Relaxed structures: P63/mmc InSe(0001) on Pmn21 Ag3PSe4(010)

4 cells of InSe(0001) on 1 of Ag3PSe4(010), with [1-100] along [001]; the film is strained by −1.0% and −2.2% in the plane and +1.1% along its normal. The learned potential PET-MAD placed the film on the substrate, for up to three pairs of terminations. DFT then relaxed up to 6 Å on each side of the interface, with the rest of the substrate held and the rest of the film rigid, and the same atoms of each slab alone.

The interface (24 Ag, 24 In, 8 P and 56 Se atoms), relaxed in r2SCAN+rVV10:
112
Lattice="6.8173 0 0 0 7.9721 0 0 0 67.2" pbc="T T F"
Se 3.828 1.784 7.612
Se 3.832 6.195 7.611
Se 0.912 7.962 8.601
Ag 6.08 5.837 8.744
P 3.138 0.003 8.755
Ag 6.082 2.116 8.756
Ag 3.67 3.989 9.116
Se 0.799 3.983 9.644
Se 4.055 0.003 10.815
Ag 6.797 0 11.085
Se 4.387 3.985 11.648
P 6.618 3.987 11.626
Ag 3.01 1.806 12.379
Ag 3.01 6.166 12.379
Se 0.468 2.17 12.707
Se 0.468 5.802 12.707
Se 3.877 1.816 14.916
Se 3.877 6.157 14.916
Ag 6.419 2.18 15.243
Ag 6.419 5.792 15.243
Se 0.975 0 15.992
P 3.195 0 16.035
Ag 3.405 3.986 16.361
Se 0.72 3.986 16.736
Se 4.129 0 18.053
Ag 6.814 0 18.428
Se 4.384 3.986 18.797
P 6.604 3.986 18.753
Ag 3.01 1.806 19.545
Ag 3.01 6.166 19.545
Se 0.468 2.17 19.873
Se 0.468 5.802 19.873
Se 3.877 1.816 22.082
Se 3.877 6.157 22.082
Ag 6.419 2.18 22.409
Ag 6.419 5.792 22.409
Se 0.975 0 23.158
P 3.195 0 23.201
Ag 3.405 3.986 23.527
Se 0.72 3.986 23.901
Se 4.129 0 25.219
Ag 6.814 0 25.594
P 6.604 3.986 25.919
Se 4.384 3.986 25.963
Ag 3.01 1.806 26.711
Ag 3.01 6.166 26.711
Se 0.468 2.17 27.039
Se 0.468 5.802 27.039
Se 3.877 1.816 29.248
Se 3.877 6.157 29.248
Ag 6.419 2.18 29.575
Ag 6.419 5.792 29.575
Se 0.988 0 30.291
P 3.218 0 30.348
Ag 3.429 3.988 30.831
Se 0.694 3.985 31.084
Se 4.255 7.968 32.321
Ag 0.296 7.964 32.821
P 6.591 3.981 33.124
Se 4.354 3.977 33.303
Ag 2.762 1.816 33.373
Ag 2.764 6.133 33.357
Se 0.41 2.17 34.269
Se 0.414 5.789 34.27
Se 3.059 1.969 37.056
Se 3.057 5.97 37.057
Se 6.449 7.957 37.099
Se 6.421 3.973 37.168
In 5.316 1.962 38.419
In 1.935 3.97 38.37
In 5.314 5.982 38.42
In 1.929 7.956 38.38
In 5.323 1.972 41.189
In 1.923 3.97 41.169
In 5.322 5.968 41.19
In 1.919 7.956 41.174
Se 3.041 1.977 42.48
Se 6.45 3.97 42.48
Se 3.041 5.963 42.48
Se 6.45 7.956 42.48
Se 5.334 1.977 45.636
Se 1.925 3.97 45.636
Se 5.334 5.963 45.636
Se 1.925 7.956 45.636
In 3.049 1.977 46.939
In 6.458 3.97 46.939
In 3.049 5.963 46.939
In 6.458 7.956 46.939
In 3.045 1.98 49.73
In 6.453 3.973 49.73
In 3.045 5.966 49.73
In 6.453 7.959 49.73
Se 5.329 1.98 51.032
Se 1.92 3.973 51.032
Se 5.329 5.966 51.032
Se 1.92 7.959 51.032
Se 3.042 1.981 54.188
Se 6.451 3.974 54.188
Se 3.042 5.967 54.188
Se 6.451 7.96 54.188
In 5.326 1.98 55.489
In 1.918 3.974 55.489
In 5.326 5.966 55.489
In 1.918 7.96 55.489
In 5.335 1.975 58.279
In 1.926 3.968 58.279
In 5.335 5.961 58.279
In 1.926 7.954 58.279
Se 3.052 1.974 59.583
Se 6.461 3.967 59.583
Se 3.052 5.96 59.583
Se 6.461 7.953 59.583

The strained slab of P63/mmc InSe(0001) alone (24 In and 24 Se atoms), relaxed in r2SCAN+rVV10:
48
Lattice="6.8173 0 0 0 7.9721 0 0 0 35.84" pbc="T T F"
Se 3.056 1.97 6.672
Se 6.465 3.963 6.672
Se 3.056 5.956 6.672
Se 6.465 7.949 6.672
In 5.338 1.971 7.977
In 1.93 3.964 7.977
In 5.338 5.957 7.977
In 1.93 7.95 7.977
In 5.331 1.976 10.765
In 1.922 3.969 10.765
In 5.331 5.962 10.765
In 1.922 7.955 10.765
Se 3.046 1.976 12.065
Se 6.455 3.969 12.065
Se 3.046 5.962 12.065
Se 6.455 7.955 12.065
Se 5.339 1.976 15.22
Se 1.93 3.969 15.22
Se 5.339 5.962 15.22
Se 1.93 7.955 15.22
In 3.055 1.976 16.524
In 6.463 3.969 16.524
In 3.055 5.962 16.524
In 6.463 7.955 16.524
In 3.05 1.979 19.314
In 6.458 3.972 19.314
In 3.05 5.965 19.314
In 6.458 7.958 19.314
Se 5.334 1.979 20.616
Se 1.925 3.972 20.616
Se 5.334 5.965 20.616
Se 1.925 7.958 20.616
Se 3.047 1.98 23.773
Se 6.456 3.973 23.773
Se 3.047 5.966 23.773
Se 6.456 7.959 23.773
In 5.331 1.98 25.074
In 1.923 3.973 25.074
In 5.331 5.966 25.074
In 1.923 7.959 25.074
In 5.34 1.974 27.863
In 1.931 3.967 27.863
In 5.34 5.96 27.863
In 1.931 7.954 27.863
Se 3.057 1.973 29.168
Se 6.466 3.966 29.168
Se 3.057 5.959 29.168
Se 6.466 7.952 29.168
